Relaxed structures from a DFT study of C at the Σ5 (310)[001] symmetric tilt grain boundary in bcc Nb

They can include metastable forms and reference structures, such as a clean host or a free molecule. Learned potentials proposed many of the starting structures, and made any amorphous part.

A periodic cell (1 C and 140 Nb atoms), relaxed in r2SCAN with the first 20 atoms held:
141
Lattice="8.2586 5.2232 0 -8.2586 5.2232 0 0 0 29.6708" pbc="T T T"
Nb -6.446 6.041 0.517
Nb -3.142 6.041 0.517
Nb 0.161 6.041 0.517
Nb 3.465 6.041 0.517
Nb 6.768 6.041 0.517
Nb -2.847 2.872 1.769
Nb 0.456 2.872 1.769
Nb 3.76 2.871 1.769
Nb -1.195 8.095 1.769
Nb 2.108 8.095 1.769
Nb -0.37 0.26 27.902
Nb -5.325 5.483 27.902
Nb -2.021 5.483 27.902
Nb 1.282 5.483 27.902
Nb 4.586 5.483 27.902
Nb -3.968 3.43 29.154
Nb -0.665 3.43 29.154
Nb 2.639 3.43 29.154
Nb -2.316 8.653 29.154
Nb 0.987 8.653 29.154
Nb -4.542 4.96 2.683
Nb -1.238 4.964 2.689
Nb 2.062 4.963 2.678
Nb 5.364 4.963 2.688
Nb 0.412 10.183 2.682
Nb -1.268 1.786 3.757
Nb 2.048 1.781 3.758
Nb -2.902 7.009 3.759
Nb 0.399 7.014 3.765
Nb 3.691 7.012 3.766
Nb -2.891 3.906 4.803
Nb 0.409 3.901 4.777
Nb 3.724 3.899 4.778
Nb -1.233 9.129 4.803
Nb 2.067 9.124 4.8
Nb 0.398 0.759 5.83
Nb -4.534 5.978 5.83
Nb 2.062 5.999 5.845
Nb 5.353 6.001 5.849
Nb -1.233 6.005 5.85
Nb 2.067 2.837 6.835
Nb -1.244 2.861 6.89
Nb -2.882 8.08 6.898
Nb 0.421 8.085 6.921
Nb 3.71 8.083 6.923
Nb -6.192 4.905 7.926
Nb -2.882 4.934 7.936
Nb 7.019 4.94 7.93
Nb 0.389 4.966 7.885
Nb 3.747 4.96 7.892
Nb 0.391 1.77 8.935
Nb -4.506 6.984 8.945
Nb -1.225 7.042 8.992
Nb 2.069 7.021 9.021
Nb 5.37 7.039 8.989
Nb 2.065 3.83 9.753
Nb -1.223 3.916 10.026
Nb 5.361 3.918 10.045
Nb -4.53 3.863 10.064
Nb 0.409 9.103 10.066
Nb -1.248 0.817 11.043
Nb -6.153 6.011 11.007
Nb -2.824 6.035 11.042
Nb 0.534 5.983 11.169
Nb 3.653 5.967 11.206
C 2.102 4.477 11.763
Nb 0.517 2.936 12.068
Nb 3.657 2.945 12.12
Nb -1.286 8.149 12.125
Nb -2.796 2.878 12.157
Nb 2.095 8.079 12.236
Nb -4.491 4.949 12.99
Nb -7.832 5.024 13.003
Nb -1.266 4.994 13.081
Nb 5.402 5.006 13.11
Nb 1.888 5.037 13.762
Nb 2.531 1.727 14.338
Nb -0.738 1.907 14.346
Nb 4.161 7.04 14.332
Nb -2.685 7.083 14.316
Nb 0.344 7.301 14.275
Nb 6.611 4.487 15.368
Nb -6.888 4.598 15.437
Nb 3.562 4.279 15.468
Nb -3.723 4.534 15.472
Nb -0.527 4.667 15.56
Nb 1.262 2.519 16.527
Nb 2.821 7.564 16.506
Nb -2.114 2.421 16.55
Nb -3.661 7.561 16.726
Nb -0.43 7.657 16.73
Nb 1.306 5.529 17.481
Nb -0.382 0.379 17.57
Nb -5.4 5.532 17.588
Nb 4.619 5.559 17.593
Nb -2.072 5.54 17.653
Nb -3.683 3.452 18.589
Nb -0.353 3.499 18.567
Nb 2.924 3.483 18.632
Nb 1.303 8.687 18.629
Nb -2.003 8.723 18.719
Nb -2.033 1.374 19.649
Nb 1.267 1.361 19.627
Nb 2.916 6.577 19.633
Nb -3.687 6.554 19.696
Nb -0.372 6.587 19.704
Nb -5.339 4.449 20.7
Nb -2.025 4.459 20.729
Nb 1.278 4.484 20.695
Nb 4.57 4.476 20.723
Nb -0.376 9.707 20.722
Nb -0.382 2.391 21.735
Nb -3.686 2.374 21.75
Nb 2.908 2.367 21.756
Nb -2.038 7.59 21.796
Nb 1.269 7.599 21.759
Nb -7.012 5.512 22.776
Nb -3.702 5.5 22.795
Nb -0.384 5.509 22.788
Nb 2.917 5.51 22.776
Nb 6.209 5.521 22.784
Nb -5.359 3.412 23.828
Nb -2.054 3.417 23.834
Nb 1.249 3.409 23.825
Nb 4.553 3.408 23.838
Nb -0.408 8.639 23.844
Nb -0.407 1.317 24.878
Nb -5.359 6.534 24.877
Nb -2.051 6.535 24.892
Nb 1.256 6.535 24.881
Nb 4.553 6.537 24.882
Nb -3.734 4.413 25.914
Nb -0.423 4.411 25.912
Nb 2.88 4.41 25.909
Nb 6.179 4.413 25.915
Nb 1.222 9.636 25.911
Nb -2.063 2.358 26.986
Nb 1.239 2.357 26.983
Nb -3.718 7.58 26.989
Nb -0.411 7.579 26.99
Nb 2.892 7.578 26.984

A periodic cell (140 Nb atoms), relaxed in r2SCAN with the first 20 atoms held:
140
Lattice="8.2586 5.2232 0 -8.2586 5.2232 0 0 0 29.6708" pbc="T T T"
Nb -6.446 6.041 0.517
Nb -3.142 6.041 0.517
Nb 0.161 6.041 0.517
Nb 3.465 6.041 0.517
Nb 6.768 6.041 0.517
Nb -2.847 2.872 1.769
Nb 0.456 2.872 1.769
Nb 3.76 2.871 1.769
Nb -1.195 8.095 1.769
Nb 2.108 8.095 1.769
Nb -0.37 0.26 27.902
Nb -5.325 5.483 27.902
Nb -2.021 5.483 27.902
Nb 1.282 5.483 27.902
Nb 4.586 5.483 27.902
Nb -3.968 3.43 29.154
Nb -0.665 3.43 29.154
Nb 2.639 3.43 29.154
Nb -2.316 8.653 29.154
Nb 0.987 8.653 29.154
Nb -7.845 4.964 2.69
Nb -4.542 4.964 2.69
Nb -1.238 4.965 2.691
Nb 2.065 4.965 2.691
Nb 5.368 4.964 2.691
Nb -1.255 1.793 3.767
Nb 2.048 1.793 3.766
Nb -2.908 7.016 3.766
Nb 0.396 7.016 3.767
Nb 3.7 7.016 3.767
Nb -6.186 3.913 4.8
Nb -2.883 3.913 4.8
Nb 0.42 3.914 4.801
Nb 3.723 3.913 4.801
Nb -1.232 9.136 4.801
Nb 0.416 0.786 5.85
Nb -4.54 6.01 5.85
Nb -1.236 6.01 5.851
Nb 2.068 6.01 5.852
Nb 5.371 6.009 5.851
Nb -4.529 2.878 6.905
Nb -1.225 2.88 6.906
Nb 2.076 2.88 6.906
Nb -2.881 8.102 6.905
Nb 0.424 8.101 6.905
Nb -6.175 4.958 7.926
Nb -2.87 4.959 7.928
Nb 0.433 4.961 7.933
Nb 3.735 4.961 7.934
Nb 7.038 4.959 7.929
Nb -2.862 1.829 8.985
Nb 0.442 1.831 8.984
Nb -1.211 7.049 8.985
Nb 2.092 7.05 8.986
Nb -4.513 7.052 8.984
Nb -4.517 3.922 10.03
Nb -1.213 3.925 10.037
Nb 2.089 3.927 10.041
Nb 5.392 3.925 10.037
Nb 0.437 9.146 10.03
Nb -1.192 0.824 11.064
Nb -6.145 6.045 11.056
Nb -2.84 6.042 11.065
Nb 0.464 6.042 11.079
Nb 3.764 6.045 11.079
Nb -2.85 2.868 12.149
Nb 0.453 2.875 12.149
Nb 3.745 2.879 12.144
Nb -1.215 8.097 12.14
Nb 2.096 8.09 12.143
Nb -4.549 4.958 13.047
Nb 0.412 10.184 13.049
Nb -1.255 4.964 13.07
Nb 2.048 4.971 13.089
Nb 5.361 4.97 13.074
Nb -0.91 1.776 14.322
Nb 2.387 1.782 14.326
Nb -2.624 7.033 14.319
Nb 0.652 7.044 14.313
Nb 3.996 7.023 14.317
Nb 6.514 4.396 15.347
Nb -6.757 4.424 15.355
Nb -3.48 4.434 15.362
Nb -0.136 4.414 15.357
Nb 3.217 4.39 15.351
Nb -2.083 2.358 16.582
Nb 1.229 2.357 16.597
Nb -3.72 7.573 16.622
Nb -0.423 7.569 16.626
Nb 2.872 7.575 16.602
Nb -0.387 0.267 17.531
Nb -5.347 5.485 17.534
Nb -2.036 5.478 17.53
Nb 1.277 5.479 17.525
Nb 4.579 5.487 17.526
Nb -3.668 3.43 18.593
Nb -0.368 3.433 18.593
Nb 2.934 3.435 18.608
Nb -2.019 8.656 18.616
Nb 1.287 8.653 18.608
Nb -2.044 1.316 19.632
Nb 1.259 1.315 19.636
Nb -3.696 6.535 19.643
Nb -0.391 6.535 19.643
Nb 2.913 6.537 19.637
Nb -5.342 4.439 20.688
Nb -2.04 4.439 20.686
Nb 1.264 4.442 20.687
Nb 4.569 4.443 20.689
Nb -0.387 9.665 20.689
Nb -3.696 2.35 21.739
Nb -0.395 2.35 21.738
Nb 2.908 2.348 21.743
Nb -2.046 7.571 21.747
Nb 1.259 7.571 21.744
Nb -7.01 5.49 22.767
Nb -3.706 5.489 22.768
Nb -0.4 5.489 22.767
Nb 2.904 5.49 22.766
Nb 6.205 5.49 22.766
Nb -5.363 3.397 23.82
Nb -2.06 3.397 23.819
Nb 1.244 3.396 23.82
Nb 4.547 3.396 23.822
Nb -0.408 8.62 23.822
Nb -0.405 1.301 24.87
Nb -5.36 6.524 24.871
Nb -2.055 6.524 24.871
Nb 1.249 6.524 24.871
Nb 4.551 6.524 24.87
Nb -3.732 4.405 25.904
Nb -0.428 4.405 25.904
Nb 2.876 4.405 25.904
Nb 6.179 4.405 25.905
Nb 1.223 9.628 25.905
Nb -2.064 2.353 26.979
Nb 1.24 2.353 26.979
Nb -3.715 7.576 26.98
Nb -0.412 7.576 26.98
Nb 2.892 7.576 26.98

A periodic cell (1 C and 139 Nb atoms), relaxed in r2SCAN with the first 20 atoms held:
140
Lattice="8.2586 5.2232 0 -8.2586 5.2232 0 0 0 29.6708" pbc="T T T"
Nb -6.446 6.041 0.517
Nb -3.142 6.041 0.517
Nb 0.161 6.041 0.517
Nb 3.465 6.041 0.517
Nb 6.768 6.041 0.517
Nb -2.847 2.872 1.769
Nb 0.456 2.872 1.769
Nb 3.76 2.871 1.769
Nb -1.195 8.095 1.769
Nb 2.108 8.095 1.769
Nb -0.37 0.26 27.902
Nb -5.325 5.483 27.902
Nb -2.021 5.483 27.902
Nb 1.282 5.483 27.902
Nb 4.586 5.483 27.902
Nb -3.968 3.43 29.154
Nb -0.665 3.43 29.154
Nb 2.639 3.43 29.154
Nb -2.316 8.653 29.154
Nb 0.987 8.653 29.154
Nb -7.865 4.982 2.704
Nb -4.561 4.98 2.703
Nb -1.261 4.981 2.702
Nb 2.042 4.981 2.705
Nb 5.347 4.98 2.708
Nb -1.293 1.82 3.778
Nb 2.014 1.824 3.785
Nb -2.947 7.045 3.782
Nb 0.354 7.047 3.782
Nb 3.659 7.042 3.78
Nb -2.946 3.946 4.819
Nb 0.355 3.951 4.812
Nb 3.66 3.95 4.824
Nb -1.296 9.174 4.82
Nb 2.01 9.172 4.814
Nb 0.326 0.836 5.871
Nb -4.633 6.055 5.879
Nb -1.332 6.056 5.869
Nb 1.968 6.055 5.878
Nb 5.277 6.051 5.881
Nb -1.35 2.932 6.922
Nb 1.957 2.943 6.931
Nb 0.297 8.167 6.926
Nb 3.598 8.153 6.931
Nb -3.002 8.166 6.952
Nb -6.32 5.043 7.969
Nb -3.033 5.032 7.958
Nb 0.265 5.038 7.964
Nb 3.574 5.037 7.99
Nb 6.889 5.036 7.974
Nb 0.254 1.899 8.994
Nb -4.708 7.146 9.047
Nb -1.415 7.142 9.024
Nb 1.888 7.13 9.008
Nb 5.2 7.116 9.014
Nb -1.442 4.028 10.048
Nb 0.222 9.25 10.046
Nb -4.741 4.031 10.071
Nb 1.861 4.021 10.057
Nb 5.173 4.018 10.11
Nb 6.808 6.119 11.132
Nb -3.149 6.151 11.125
Nb 0.179 6.158 11.108
Nb 3.495 6.118 11.153
Nb -6.398 6.153 11.157
Nb -3.161 3.042 12.127
Nb 0.186 3.029 12.107
Nb 1.797 8.269 12.125
Nb -1.566 8.257 12.228
Nb 3.501 3.029 12.274
Nb -1.562 5.111 13.105
Nb -4.781 5.127 13.25
Nb 1.778 5.071 13.181
Nb 0.142 10.291 13.182
Nb 5.071 5.075 13.262
Nb -1.493 1.951 14.113
Nb 0.047 7.14 14.122
Nb 3.419 7.167 14.135
Nb 1.816 1.943 14.152
Nb -3.096 7.189 15.002
Nb -3.168 4.162 15.299
Nb 6.666 4.267 15.336
C -1.495 5.779 15.304
Nb 1.699 9.368 15.325
Nb -0.01 4.187 15.363
Nb 3.208 4.213 15.383
Nb -1.719 2.105 16.627
Nb 1.558 2.076 16.6
Nb -0.177 7.246 16.571
Nb 3.184 7.347 16.61
Nb -4.955 5.335 17.366
Nb 4.856 5.266 17.383
Nb 1.553 5.228 17.533
Nb 8.183 5.21 17.48
Nb -1.823 5.287 17.517
Nb -1.856 8.41 18.428
Nb 3.241 3.215 18.464
Nb -0.093 3.213 18.598
Nb -3.444 3.266 18.554
Nb 1.516 8.459 18.574
Nb 1.507 1.123 19.552
Nb -3.498 6.35 19.6
Nb 3.138 6.341 19.556
Nb 6.447 6.302 19.557
Nb -0.18 6.364 19.587
Nb -5.156 4.29 20.617
Nb -1.85 4.279 20.641
Nb 4.755 4.26 20.584
Nb -0.191 9.491 20.639
Nb 1.44 4.27 20.66
Nb -0.238 2.186 21.712
Nb 3.065 2.219 21.669
Nb -1.886 7.439 21.67
Nb 1.409 7.432 21.692
Nb 4.719 7.414 21.68
Nb -6.867 5.374 22.723
Nb -3.579 5.37 22.733
Nb -0.289 5.367 22.733
Nb 3.027 5.373 22.713
Nb 6.339 5.367 22.707
Nb -1.968 3.292 23.793
Nb 1.345 3.302 23.792
Nb 4.648 3.306 23.771
Nb -0.314 8.529 23.785
Nb 2.986 8.519 23.793
Nb -0.336 1.236 24.846
Nb -5.293 6.457 24.847
Nb -1.991 6.461 24.845
Nb 1.307 6.46 24.841
Nb 4.614 6.456 24.835
Nb -3.692 4.365 25.879
Nb -0.389 4.363 25.89
Nb 2.915 4.366 25.883
Nb 6.218 4.364 25.882
Nb 1.265 9.586 25.894
Nb -2.044 2.331 26.97
Nb 1.266 2.332 26.967
Nb -3.693 7.558 26.966
Nb -0.392 7.556 26.964
Nb 2.912 7.557 26.969

A periodic cell (140 Nb atoms), relaxed in r2SCAN with the first 20 atoms held:
140
Lattice="8.2586 5.2232 0 -8.2586 5.2232 0 0 0 29.6708" pbc="T T T"
Nb -6.446 6.041 0.517
Nb -3.142 6.041 0.517
Nb 0.161 6.041 0.517
Nb 3.465 6.041 0.517
Nb 6.768 6.041 0.517
Nb -2.847 2.872 1.769
Nb 0.456 2.872 1.769
Nb 3.76 2.871 1.769
Nb -1.195 8.095 1.769
Nb 2.108 8.095 1.769
Nb -0.37 0.26 27.902
Nb -5.325 5.483 27.902
Nb -2.021 5.483 27.902
Nb 1.282 5.483 27.902
Nb 4.586 5.483 27.902
Nb -3.968 3.43 29.154
Nb -0.665 3.43 29.154
Nb 2.639 3.43 29.154
Nb -2.316 8.653 29.154
Nb 0.987 8.653 29.154
Nb -7.846 4.963 2.692
Nb -4.543 4.963 2.691
Nb -1.239 4.963 2.69
Nb 2.064 4.962 2.689
Nb 5.367 4.963 2.69
Nb -1.258 1.789 3.767
Nb 2.047 1.788 3.767
Nb -2.908 7.012 3.767
Nb 0.395 7.013 3.766
Nb 3.697 7.013 3.766
Nb -2.887 3.907 4.801
Nb 0.418 3.907 4.8
Nb 3.722 3.908 4.8
Nb -1.234 9.131 4.801
Nb 2.068 9.131 4.802
Nb -1.24 6.001 5.85
Nb 2.063 6.001 5.849
Nb 0.413 0.779 5.854
Nb -4.542 6.001 5.852
Nb 5.367 6.002 5.851
Nb -1.234 2.867 6.905
Nb 2.074 2.867 6.905
Nb -2.881 8.093 6.906
Nb 0.419 8.093 6.907
Nb 3.72 8.092 6.906
Nb -6.182 4.95 7.937
Nb -2.88 4.948 7.929
Nb 0.426 4.945 7.924
Nb 3.731 4.947 7.927
Nb 7.035 4.949 7.936
Nb 0.432 1.812 8.988
Nb -4.522 7.039 8.985
Nb -1.217 7.042 8.983
Nb 2.085 7.038 8.983
Nb 5.388 7.035 8.985
Nb -4.529 3.912 10.038
Nb -1.225 3.906 10.028
Nb 2.082 3.905 10.028
Nb 5.385 3.91 10.038
Nb 0.428 9.136 10.046
Nb 0.451 6.03 11.05
Nb -1.196 0.802 11.087
Nb -6.158 6.028 11.087
Nb -2.856 6.033 11.063
Nb 3.758 6.025 11.062
Nb 0.432 2.843 12.144
Nb -2.885 2.857 12.136
Nb 2.078 8.088 12.145
Nb 3.75 2.846 12.151
Nb -1.205 8.083 12.15
Nb -1.245 4.937 13.039
Nb 2.048 4.931 13.035
Nb 5.335 4.943 13.069
Nb -4.561 4.953 13.079
Nb 0.378 10.176 13.11
Nb -1.05 1.818 14.305
Nb 2.326 1.778 14.315
Nb -2.55 6.965 14.321
Nb 0.743 6.971 14.329
Nb 3.958 7.018 14.318
Nb -3.394 4.371 15.345
Nb -6.679 4.356 15.354
Nb -0.183 4.414 15.361
Nb 3.072 4.429 15.373
Nb 6.441 4.4 15.362
Nb -2.088 2.326 16.637
Nb 1.2 2.333 16.599
Nb -3.754 7.568 16.565
Nb -0.436 7.568 16.587
Nb 2.878 7.552 16.631
Nb -5.34 5.473 17.524
Nb -2.056 5.48 17.53
Nb 1.237 5.47 17.537
Nb 4.556 5.459 17.53
Nb 7.874 5.46 17.52
Nb -3.685 3.419 18.624
Nb -0.377 3.413 18.609
Nb 2.927 3.413 18.584
Nb -2.033 8.641 18.584
Nb 1.267 8.644 18.608
Nb 1.249 1.299 19.634
Nb -3.707 6.526 19.627
Nb -0.406 6.524 19.633
Nb 2.899 6.519 19.645
Nb 6.204 6.518 19.645
Nb -5.353 4.43 20.69
Nb -2.049 4.428 20.689
Nb 1.253 4.424 20.686
Nb 4.556 4.424 20.684
Nb -0.399 9.652 20.686
Nb -0.401 2.335 21.744
Nb 2.902 2.337 21.735
Nb -2.056 7.562 21.734
Nb 1.245 7.559 21.742
Nb 4.552 7.557 21.749
Nb -7.013 5.48 22.765
Nb -3.713 5.48 22.765
Nb -0.413 5.479 22.766
Nb 2.892 5.477 22.767
Nb 6.2 5.478 22.766
Nb -2.066 3.388 23.822
Nb 1.238 3.389 23.82
Nb 4.541 3.389 23.818
Nb -0.414 8.611 23.819
Nb 2.889 8.61 23.822
Nb -0.406 1.294 24.87
Nb -5.363 6.518 24.87
Nb -2.061 6.519 24.869
Nb 1.243 6.518 24.87
Nb 4.548 6.517 24.871
Nb -3.734 4.401 25.905
Nb -0.432 4.401 25.905
Nb 2.872 4.401 25.904
Nb 6.176 4.4 25.904
Nb 1.222 9.623 25.904
Nb -2.065 2.351 26.981
Nb 1.238 2.351 26.98
Nb -3.717 7.575 26.979
Nb -0.414 7.575 26.979
Nb 2.89 7.574 26.981

A slab (1 C and 140 Nb atoms), relaxed in r2SCAN with the first 20 atoms held:
141
Lattice="8.2586 5.2232 0 -8.2586 5.2232 0 0 0 40.94" pbc="T T F"
Nb -5.344 5.446 17.656
Nb -2.041 5.446 17.656
Nb 1.263 5.446 17.656
Nb 4.566 5.446 17.656
Nb 7.87 5.446 17.656
Nb -4.002 3.389 18.913
Nb -0.698 3.389 18.913
Nb 2.606 3.389 18.913
Nb -2.349 8.612 18.913
Nb 0.954 8.612 18.913
Nb -6.489 6 19.934
Nb -3.185 6 19.934
Nb 0.119 6 19.934
Nb 3.422 6 19.934
Nb 6.726 6 19.934
Nb -2.894 2.827 21.197
Nb 0.409 2.827 21.197
Nb 3.713 2.826 21.197
Nb -1.242 8.05 21.197
Nb 2.061 8.05 21.197
Nb -2.091 2.439 6.496
Nb 1.212 2.439 6.496
Nb -3.743 7.662 6.496
Nb -0.44 7.662 6.496
Nb 2.864 7.662 6.496
Nb -0.44 0.378 7.286
Nb -5.395 5.601 7.286
Nb -2.091 5.601 7.286
Nb 1.212 5.601 7.286
Nb 4.515 5.601 7.286
Nb -3.74 3.414 8.337
Nb -0.436 3.414 8.337
Nb 2.867 3.414 8.337
Nb -2.088 8.637 8.337
Nb 1.215 8.638 8.337
Nb -2.083 1.317 9.368
Nb 1.22 1.317 9.368
Nb -3.735 6.54 9.368
Nb -0.431 6.54 9.368
Nb 2.872 6.54 9.368
Nb -5.382 4.437 10.453
Nb -2.078 4.437 10.453
Nb 1.225 4.437 10.453
Nb 4.529 4.437 10.453
Nb -0.427 9.66 10.453
Nb -0.416 2.322 11.497
Nb 2.887 2.322 11.497
Nb -2.068 7.545 11.497
Nb 1.235 7.545 11.497
Nb 4.539 7.545 11.497
Nb -7.021 5.454 12.521
Nb -3.717 5.454 12.521
Nb -0.414 5.454 12.521
Nb 2.889 5.454 12.521
Nb 6.193 5.454 12.521
Nb -2.068 3.361 13.566
Nb 1.236 3.361 13.566
Nb 4.539 3.361 13.566
Nb -0.416 8.584 13.566
Nb 2.888 8.584 13.566
Nb -0.411 1.256 14.622
Nb -5.366 6.479 14.622
Nb -2.063 6.479 14.622
Nb 1.24 6.479 14.622
Nb 4.544 6.479 14.622
Nb -3.742 4.358 15.658
Nb -0.439 4.358 15.658
Nb 2.865 4.358 15.658
Nb 6.169 4.359 15.658
Nb 1.214 9.581 15.658
Nb -2.08 2.31 16.734
Nb 1.224 2.311 16.734
Nb -3.731 7.534 16.734
Nb -0.428 7.534 16.734
Nb 2.876 7.534 16.734
Nb -4.584 4.925 22.119
Nb -1.283 4.925 22.117
Nb 2.02 4.923 22.114
Nb 5.324 4.925 22.112
Nb 0.37 10.146 22.114
Nb -1.291 1.758 23.193
Nb 2.01 1.757 23.196
Nb -2.943 6.981 23.196
Nb 0.363 6.979 23.197
Nb 3.663 6.98 23.194
Nb -2.915 3.877 24.228
Nb 0.387 3.876 24.226
Nb 3.69 3.877 24.22
Nb -1.262 9.1 24.219
Nb 2.042 9.1 24.227
Nb 0.384 0.743 25.28
Nb -4.571 5.966 25.278
Nb -1.267 5.966 25.278
Nb 2.04 5.964 25.28
Nb 5.34 5.967 25.267
Nb -1.267 2.837 26.333
Nb 2.036 2.835 26.331
Nb -2.912 8.055 26.325
Nb 0.399 8.056 26.33
Nb 3.699 8.059 26.334
Nb -6.212 4.932 27.379
Nb -2.911 4.926 27.382
Nb 0.391 4.93 27.378
Nb 3.691 4.921 27.355
Nb 7.003 4.92 27.354
Nb 0.381 1.806 28.428
Nb -4.574 7.009 28.406
Nb -1.255 7.006 28.406
Nb 2.047 7.029 28.428
Nb 5.343 7.019 28.405
Nb 5.344 3.867 29.402
Nb 0.385 9.114 29.448
Nb -4.567 3.894 29.468
Nb -1.26 3.892 29.469
Nb 2.043 3.89 29.451
Nb -6.221 6.007 30.515
Nb -2.917 5.984 30.503
Nb 0.385 6.01 30.516
Nb 3.672 6.008 30.467
Nb 7.01 6.006 30.467
Nb 3.668 2.84 31.56
Nb -2.921 2.86 31.583
Nb 0.387 2.878 31.607
Nb -1.249 8.065 31.56
Nb 2.031 8.1 31.606
Nb 5.338 4.91 32.382
Nb -4.598 4.96 32.644
Nb -1.246 4.961 32.645
Nb 2.075 4.973 32.595
Nb 0.345 10.195 32.594
Nb -2.923 7.173 33.639
Nb -1.398 1.839 33.731
Nb 1.973 1.937 33.675
Nb 3.816 7.062 33.734
Nb 0.442 7.158 33.676
Nb -6.288 4.034 34.452
Nb 0.444 4.037 34.453
Nb -2.92 4.075 34.456
Nb 3.822 4.126 34.514
C 5.341 5.68 34.543
Nb -1.4 9.351 34.516

A slab (1 C and 139 Nb atoms), relaxed in r2SCAN with the first 20 atoms held:
140
Lattice="8.2586 5.2232 0 -8.2586 5.2232 0 0 0 40.94" pbc="T T F"
Nb -5.344 5.446 17.656
Nb -2.041 5.446 17.656
Nb 1.263 5.446 17.656
Nb 4.566 5.446 17.656
Nb 7.87 5.446 17.656
Nb -4.002 3.389 18.913
Nb -0.698 3.389 18.913
Nb 2.606 3.389 18.913
Nb -2.349 8.612 18.913
Nb 0.954 8.612 18.913
Nb -6.489 6 19.934
Nb -3.185 6 19.934
Nb 0.119 6 19.934
Nb 3.422 6 19.934
Nb 6.726 6 19.934
Nb -2.894 2.827 21.197
Nb 0.409 2.827 21.197
Nb 3.713 2.826 21.197
Nb -1.242 8.05 21.197
Nb 2.061 8.05 21.197
Nb -2.101 2.435 6.496
Nb 1.203 2.434 6.496
Nb -3.753 7.658 6.496
Nb -0.449 7.658 6.496
Nb 2.854 7.658 6.496
Nb -0.449 0.374 7.286
Nb -5.404 5.597 7.286
Nb -2.101 5.597 7.286
Nb 1.203 5.597 7.286
Nb 4.506 5.597 7.286
Nb -3.748 3.41 8.337
Nb -0.445 3.41 8.337
Nb 2.858 3.41 8.337
Nb -2.097 8.634 8.337
Nb 1.207 8.634 8.337
Nb 1.212 1.313 9.368
Nb -3.743 6.536 9.368
Nb -0.44 6.536 9.368
Nb 2.864 6.536 9.368
Nb 6.167 6.536 9.368
Nb -5.389 4.434 10.452
Nb -2.086 4.434 10.452
Nb 1.218 4.434 10.452
Nb 4.521 4.434 10.453
Nb -0.434 9.657 10.452
Nb -0.423 2.318 11.497
Nb 2.881 2.318 11.497
Nb -2.075 7.542 11.497
Nb 1.229 7.542 11.497
Nb 4.532 7.542 11.497
Nb -7.026 5.451 12.521
Nb -3.723 5.451 12.52
Nb -0.419 5.451 12.521
Nb 2.884 5.451 12.521
Nb 6.187 5.451 12.521
Nb -2.072 3.359 13.566
Nb 1.232 3.359 13.566
Nb 4.535 3.358 13.565
Nb -0.42 8.582 13.566
Nb 2.883 8.582 13.566
Nb -0.414 1.254 14.622
Nb -5.369 6.477 14.622
Nb -2.066 6.477 14.622
Nb 1.238 6.477 14.622
Nb 4.541 6.477 14.622
Nb -3.744 4.357 15.658
Nb -0.44 4.357 15.658
Nb 2.863 4.357 15.658
Nb 6.167 4.357 15.658
Nb 1.212 9.58 15.658
Nb -2.081 2.31 16.734
Nb 1.223 2.31 16.734
Nb -3.732 7.533 16.734
Nb -0.429 7.533 16.734
Nb 2.874 7.533 16.734
Nb -4.592 4.923 22.114
Nb -1.285 4.92 22.116
Nb 2.021 4.923 22.116
Nb 5.322 4.924 22.115
Nb 0.365 10.147 22.116
Nb -1.3 1.757 23.197
Nb 2.003 1.753 23.195
Nb -2.953 6.976 23.19
Nb 0.352 6.974 23.19
Nb 3.657 6.978 23.196
Nb -2.929 3.873 24.226
Nb 0.375 3.872 24.226
Nb 3.681 3.875 24.229
Nb -1.277 9.101 24.218
Nb 2.023 9.098 24.23
Nb 0.364 0.744 25.283
Nb -4.595 5.965 25.272
Nb -1.288 5.959 25.28
Nb 2.022 5.962 25.269
Nb 5.323 5.969 25.282
Nb -1.284 2.824 26.339
Nb 2.021 2.832 26.337
Nb 0.367 8.049 26.311
Nb -2.94 8.052 26.312
Nb 3.667 8.056 26.34
Nb -6.26 4.925 27.378
Nb -2.947 4.913 27.359
Nb 0.375 4.911 27.358
Nb 3.683 4.926 27.377
Nb 6.969 4.926 27.379
Nb 0.353 1.793 28.437
Nb -4.599 7.015 28.413
Nb -1.294 7.015 28.364
Nb 2.008 7.016 28.41
Nb 5.318 7.016 28.436
Nb 5.295 3.914 29.441
Nb 0.375 9.136 29.44
Nb -4.597 3.895 29.459
Nb -1.293 3.875 29.458
Nb 2.013 3.895 29.46
Nb -6.256 6.007 30.496
Nb -2.965 5.983 30.47
Nb 0.375 5.982 30.469
Nb 3.663 6.008 30.498
Nb 6.961 5.977 30.544
Nb -1.297 8.044 31.341
Nb -2.957 2.837 31.598
Nb 0.36 2.838 31.599
Nb 3.686 2.881 31.572
Nb 1.975 8.104 31.572
Nb -4.614 4.962 32.568
Nb -1.299 5.01 32.563
Nb 2.017 4.963 32.571
Nb 5.404 4.914 32.739
Nb 0.256 10.137 32.74
C -1.301 8.734 33.516
Nb -2.866 7.247 33.642
Nb 0.268 7.248 33.644
Nb 2.026 1.925 33.669
Nb -1.298 2.025 33.698
Nb 3.63 7.147 33.668
Nb -2.947 4.062 34.417
Nb 0.345 4.066 34.42
Nb -6.129 3.957 34.454
Nb 3.53 3.954 34.456
